Relaxed surfaces of CZr3Ru (P4/mmm)

Miller indices refer to the conventional cell with roughly a = 3.3 Å, c = 7.8 Å. A slab's termination, or an adsorbate's site, needn't be the most stable one. Unless it was free, the lattice is the bulk crystal's, which may come from another functional.

A (001) slab (2 C, 2 Ru and 6 Zr atoms), relaxed in PBEsol with the first 4 atoms held:
10
Lattice="3.2953 0 0 0 3.2953 0 0 0 27.9781" pbc="T T F"
Ru 1.648 1.648 11.305
Zr 0 0 12.867
C 0 0 15.111
Zr 1.648 1.648 15.111
C 0 0 7.487
Zr 1.648 1.648 7.538
Zr 0 0 9.788
Zr 0 0 17.353
Ru 1.648 1.648 18.982
Zr 0 0 20.434

A (110) slab (6 C, 6 Ru and 18 Zr atoms), relaxed in PBEsol:
30
Lattice="4.6603 0 0 0 7.6107 0 0 0 26.6508" pbc="T T F"
C 0 0 7.42
Zr 0 2.245 7.502
Zr 0 5.365 7.502
Zr 2.33 0 7.645
Ru 2.33 3.805 7.665
C 2.33 0 9.808
Zr 2.33 2.26 9.814
Ru 0 3.805 9.807
Zr 2.33 5.351 9.814
Zr 0 0 9.874
C 0 0 12.157
Zr 2.33 0 12.162
Zr 0 2.25 12.162
Ru 2.33 3.805 12.174
Zr 0 5.361 12.162
Zr 0 0 14.489
C 2.33 0 14.494
Zr 2.33 2.25 14.489
Ru 0 3.805 14.476
Zr 2.33 5.361 14.489
C 0 0 16.843
Zr 2.33 0 16.777
Zr 0 2.26 16.837
Ru 2.33 3.805 16.844
Zr 0 5.351 16.837
Zr 0 0 19.006
Ru 0 3.805 18.985
Zr 2.33 2.245 19.149
Zr 2.33 5.365 19.149
C 2.33 0 19.231

A (111) slab (12 C, 12 Ru and 36 Zr atoms), relaxed in PBEsol:
60
Lattice="8.2935 0 0 -2.6187 8.9452 0 0 0 28.3684" pbc="T T F"
Ru 3.476 1.019 7.803
Zr 3.599 3.523 8.047
Zr 2.304 7.916 8.045
C 5.675 4.085 8.546
C 4.351 8.558 8.544
Zr 6.163 1.801 8.703
Zr 5.02 6.328 8.769
Zr 0.759 0.244 9.186
Zr -0.54 4.674 9.186
Ru 1.537 2.887 9.787
Ru 0.215 7.335 9.777
Zr 2.289 5.527 10.134
Zr 3.599 1.052 10.267
C 5.689 1.665 10.822
C 4.37 6.135 10.833
Zr 5.014 3.9 10.892
Zr 3.721 8.37 10.894
Zr -0.529 2.278 11.441
Zr -1.838 6.74 11.463
Ru 1.46 0.429 11.927
Ru 0.202 4.913 11.904
Zr 2.289 3.11 12.432
Zr 0.989 7.56 12.425
Zr 5.04 1.475 13.085
C 4.365 3.706 13.072
Zr 3.705 5.94 13.073
C 3.058 8.178 13.065
Zr 6.432 4.311 13.722
Zr 5.12 8.782 13.731
Ru 0.211 2.499 14.182
Ru -1.083 6.958 14.187
Zr 2.302 0.675 14.637
Zr 0.989 5.145 14.647
C 4.363 1.279 15.303
Zr 3.716 3.517 15.295
C 3.057 5.75 15.297
Zr 2.381 7.981 15.284
Zr 6.432 1.896 15.943
Zr 5.133 6.347 15.937
Ru 0.286 0.082 16.441
Ru -1.074 4.544 16.464
Zr 0.966 2.717 16.905
Zr -0.343 7.178 16.927
Zr 3.7 1.087 17.475
C 3.051 3.322 17.536
Zr 2.408 5.557 17.476
C 1.732 7.791 17.546
Zr 3.823 8.405 18.102
Zr 5.133 3.93 18.235
Ru 7.207 2.122 18.591
Ru 5.885 6.569 18.582
Zr 0.987 0.267 19.182
Zr -0.332 4.782 19.183
Zr 2.401 3.129 19.6
Zr 1.259 7.655 19.665
C 3.071 0.898 19.825
C 1.747 5.371 19.822
Zr 5.118 1.54 20.324
Zr 3.822 5.934 20.322
Ru 3.945 8.438 20.566

A (113) slab (14 C, 14 Ru and 42 Zr atoms), relaxed in PBEsol:
70
Lattice="4.6603 0 0 0 20.6678 0 0 0 27.0128" pbc="T T F"
Zr 2.33 17.251 7.641
Zr 0 7.094 7.671
Zr 0 10.269 7.686
Ru 2.33 14.945 8.71
Ru 0 4.789 8.756
C 2.33 18.876 8.989
C 0 8.696 9.124
Zr 2.33 12.012 9.065
Zr 0 1.786 9.153
Zr 0 18.863 9.169
Zr 2.33 8.704 9.288
Zr 0 15.716 9.322
Zr 2.33 5.53 9.359
Ru 0 13.068 10.155
Ru 2.33 2.85 10.256
C 0 20.634 10.386
Zr 2.33 20.657 10.488
Zr 0 10.383 10.66
C 0 17.442 10.846
Zr 0 7.162 10.899
C 2.33 7.153 10.915
Zr 2.33 17.371 10.864
Zr 0 4.008 11.204
Zr 2.33 14.22 11.165
Ru 2.33 11.505 11.752
Ru 0 1.375 11.926
Zr 0 19.25 12.283
Zr 2.33 8.856 12.424
Zr 0 15.922 12.626
C 2.33 15.935 12.618
Zr 2.33 5.629 12.666
C 0 5.656 12.709
Zr 2.33 2.316 12.9
Zr 0 12.62 12.854
Ru 0 9.984 13.506
Ru 2.33 20.318 13.506
Zr 2.33 17.652 14.113
Zr 0 7.348 14.159
C 0 14.311 14.304
Zr 2.33 14.338 14.347
Zr 0 4.046 14.387
C 2.33 4.033 14.395
Zr 2.33 11.112 14.589
Zr 0 0.718 14.73
Ru 0 18.593 15.087
Ru 2.33 8.463 15.261
Zr 2.33 5.748 15.848
Zr 0 15.96 15.809
Zr 2.33 2.596 16.149
Zr 0 12.806 16.114
C 2.33 12.815 16.098
C 0 2.526 16.167
Zr 0 9.585 16.353
Zr 2.33 19.979 16.525
C 0 20.002 16.627
Ru 2.33 17.118 16.756
Ru 0 6.9 16.858
Zr 0 4.252 17.691
Zr 2.33 11.264 17.725
Zr 2.33 14.438 17.654
Zr 0 1.105 17.844
Zr 2.33 7.955 17.948
C 0 11.272 17.889
Zr 0 18.182 17.86
C 2.33 1.092 18.023
Ru 2.33 5.023 18.303
Ru 0 15.179 18.256
Zr 0 9.698 19.327
Zr 0 12.874 19.342
Zr 2.33 2.717 19.372
